Relaxed point defects in Ga7Te10 (R32)

Each is one defect in a periodic cell, named by the atoms that it adds and removes. Nearby atoms may have rearranged, and its site needn't be the most stable one. Unless it was free, the lattice is the bulk crystal's, which may come from another functional.

Pb in place of one Te atom (Ga28PbTe39), relaxed in r2SCAN+rVV10:
68
Lattice="-7.1944 -12.461 0 -14.3887 0 0 0 -8.3073 -11.9242" pbc="T T T"
Te -14.486 -16.509 -11.861
Te -4.317 -15.608 -11.832
Ga -14.61 -19.076 -10.89
Te -17.331 -19.096 -10.797
Te -10.833 -17.86 -10.821
Ga -12.249 -15.604 -10.784
Te -15.148 -12.806 -10.77
Ga -16.418 -15.132 -10.729
Ga -14.339 -8.292 -10.647
Ga -10.221 -9.28 -10.462
Ga -8.461 -16.652 -10.439
Ga -2.972 -11.392 -10.423
Te -20.988 -18.348 -9.605
Te -12.616 -10.061 -9.617
Te -2.362 -8.94 -9.633
Te -8.351 -10.291 -9.011
Te -8.442 -14.577 -8.933
Te -4.739 -12.415 -8.872
Te -6.574 -6.575 -8.321
Te -16.787 -15.957 -8.214
Te -12.644 -14.905 -8.235
Ga -10.229 -15.621 -7.422
Ga -17.319 -13.501 -7.406
Ga -8.399 -8.257 -7.445
Ga -14.387 -16.686 -7.26
Te -15.081 -12.068 -7.06
Ga -16.314 -9.723 -7.104
Ga -12.185 -9.326 -7.091
Te -10.778 -7.086 -7.088
Ga -14.638 -5.905 -7.076
Te -2.895 -5.805 -7.045
Te -7.175 -12.466 -5.935
Te -11.439 -11.51 -5.909
Te -14.375 -8.313 -5.947
Te -13.123 -4.167 -5.914
Te -4.097 -9.264 -5.787
Te -10.105 -14.943 -4.84
Ga -7.458 -14.871 -4.796
Te -17.962 -13.731 -4.824
Ga -4.973 -11.486 -4.801
Ga -9.142 -11.064 -4.795
Te -7.921 -8.716 -4.844
Ga -7.207 -4.297 -4.813
Ga -15.538 -12.662 -4.503
Ga -10.163 -7.301 -4.498
Ga -3.042 -5.126 -4.469
Te -13.775 -14.428 -3.763
Te -5.428 -5.939 -3.675
Te -9.577 -4.857 -3.702
Te -11.936 -8.33 -2.955
Te -15.67 -6.166 -2.925
Te -15.398 -10.649 -2.815
Te -5.385 -10.708 -2.286
Te -13.791 -2.394 -2.264
Te -9.481 -11.803 -2.236
Ga -10.119 -9.348 -1.456
Ga -17.434 -11.547 -1.399
Ga -15.663 -4.076 -1.436
Ga -7.1 -12.453 -1.192
Ga -9.183 -5.581 -1.159
Pb -13.154 -11.849 -1.064
Te -7.914 -7.909 -1.098
Ga -5.038 -5.149 -1.146
Te -3.654 -2.877 -1.078
Te -10.146 -1.71 -1.091
Ga -7.417 -1.737 -1.095
Te -11.457 -5.125 -0.021
Te -7.238 -4.185 -0.017

Pb in place of one Te atom (Ga28PbTe39, charge -2), relaxed in r2SCAN+rVV10:
68
Lattice="-7.1944 -12.461 0 -14.3887 0 0 0 -8.3073 -11.9242" pbc="T T T"
Te -4.273 -15.651 -11.883
Te -5.908 -8.331 -11.908
Te -17.279 -19.121 -10.823
Ga -14.621 -19.023 -10.774
Te -10.789 -17.868 -10.825
Ga -12.203 -15.626 -10.786
Ga -16.363 -15.22 -10.772
Te -15.113 -12.888 -10.787
Ga -14.378 -8.264 -10.696
Ga -2.95 -11.45 -10.484
Ga -10.222 -9.304 -10.454
Ga -8.445 -16.636 -10.439
Te -12.638 -10.037 -9.68
Te -2.364 -8.98 -9.67
Te -20.986 -18.357 -9.614
Te -8.419 -14.559 -8.996
Te -4.737 -12.456 -8.937
Te -8.44 -10.353 -8.937
Te -12.602 -14.893 -8.303
Te -16.761 -15.971 -8.227
Te -6.569 -6.541 -8.244
Ga -17.325 -13.504 -7.443
Ga -8.407 -8.272 -7.433
Ga -14.339 -16.576 -7.221
Ga -10.127 -15.445 -7.192
Te -15.099 -12.063 -7.087
Ga -16.327 -9.7 -7.129
Ga -12.183 -9.332 -7.129
Te -10.77 -7.073 -7.099
Ga -14.631 -5.849 -7.053
Te -2.85 -5.722 -7.02
Te -11.409 -11.551 -6.011
Te -14.367 -8.311 -5.999
Te -7.173 -12.52 -5.919
Te -4.188 -9.236 -5.946
Te -13.07 -4.167 -5.892
Te -17.992 -13.699 -4.87
Ga -5.021 -11.44 -4.867
Ga -7.66 -15.033 -4.764
Ga -9.131 -11.114 -4.835
Te -7.921 -8.738 -4.848
Ga -7.163 -4.22 -4.747
Pb -10.359 -14.578 -4.598
Ga -15.642 -12.51 -4.512
Ga -10.141 -7.293 -4.509
Ga -3.069 -4.857 -4.44
Te -13.821 -14.259 -3.687
Te -5.469 -5.994 -3.723
Te -9.565 -4.831 -3.717
Te -15.573 -10.451 -2.982
Te -11.915 -8.376 -3.012
Te -15.717 -6.203 -2.966
Te -9.527 -11.799 -2.261
Te -5.399 -10.748 -2.296
Te -13.686 -2.402 -2.234
Ga -17.383 -11.482 -1.487
Ga -10.111 -9.354 -1.462
Ga -15.533 -4.136 -1.485
Ga -7.143 -12.493 -1.235
Ga -9.134 -5.583 -1.177
Ga -4.978 -5.197 -1.242
Te -3.551 -2.944 -1.155
Te -7.896 -7.923 -1.122
Ga -7.418 -1.772 -1.14
Te -10.057 -1.665 -1.105
Te -11.457 -5.172 -0.113
Te -14.408 -8.327 -0.005
Te -7.16 -4.181 -0.047

Pb in place of one Te atom (Ga28PbTe39, charge -1, atomic moments summing to 0.6 μB), loosely relaxed in r2SCAN+rVV10:
68
Lattice="-7.1944 -12.461 0 -14.3887 0 0 0 -8.3073 -11.9242" pbc="T T T"
Te -14.402 -16.622 -11.912
Te -4.27 -15.661 -11.894
Te -17.282 -19.125 -10.827
Ga -14.627 -19.029 -10.79
Te -10.785 -17.863 -10.813
Ga -12.19 -15.616 -10.788
Ga -16.373 -15.224 -10.753
Te -15.115 -12.888 -10.73
Ga -14.39 -8.274 -10.701
Ga -8.44 -16.626 -10.453
Ga -10.218 -9.312 -10.458
Ga -2.95 -11.439 -10.429
Te -12.641 -10.04 -9.69
Te -2.374 -8.962 -9.653
Te -20.984 -18.356 -9.638
Te -8.386 -14.548 -9
Te -8.416 -10.341 -8.95
Te -4.749 -12.482 -8.928
Te -12.616 -14.874 -8.307
Te -6.557 -6.539 -8.267
Te -16.762 -15.982 -8.215
Ga -17.332 -13.518 -7.431
Ga -8.398 -8.261 -7.448
Ga -14.333 -16.589 -7.236
Ga -10.125 -15.345 -7.214
Ga -12.216 -9.299 -7.154
Te -15.111 -12.065 -7.077
Ga -16.359 -9.717 -7.121
Te -10.771 -7.072 -7.101
Ga -14.64 -5.874 -7.103
Te -2.856 -5.64 -6.966
Te -11.382 -11.499 -6.046
Te -4.253 -9.283 -5.986
Te -14.4 -8.31 -6
Te -7.239 -12.572 -5.9
Te -13.109 -4.212 -5.863
Te -18.002 -13.718 -4.861
Ga -5.053 -11.484 -4.857
Te -7.895 -8.707 -4.858
Ga -7.705 -15.105 -4.779
Ga -9.127 -11.057 -4.83
Ga -7.155 -4.203 -4.765
Pb -10.457 -14.521 -4.584
Ga -15.667 -12.491 -4.509
Ga -10.14 -7.296 -4.513
Ga -2.854 -4.876 -4.403
Te -13.849 -14.247 -3.695
Te -5.333 -5.853 -3.725
Te -9.538 -4.841 -3.722
Te -15.592 -10.436 -2.984
Te -11.926 -8.372 -3.022
Te -15.634 -6.228 -2.881
Te -9.54 -11.793 -2.278
Te -5.413 -10.762 -2.299
Te -13.747 -2.417 -2.266
Ga -17.391 -11.487 -1.488
Ga -10.139 -9.345 -1.459
Ga -15.543 -4.146 -1.402
Ga -7.16 -12.499 -1.242
Ga -9.141 -5.591 -1.18
Ga -4.972 -5.175 -1.187
Te -7.898 -7.931 -1.139
Te -3.543 -2.933 -1.1
Ga -7.428 -1.77 -1.139
Te -10.075 -1.67 -1.113
Te -11.454 -5.157 -0.108
Te -7.176 -4.179 -0.046
Te -5.907 -0.017 -0.008
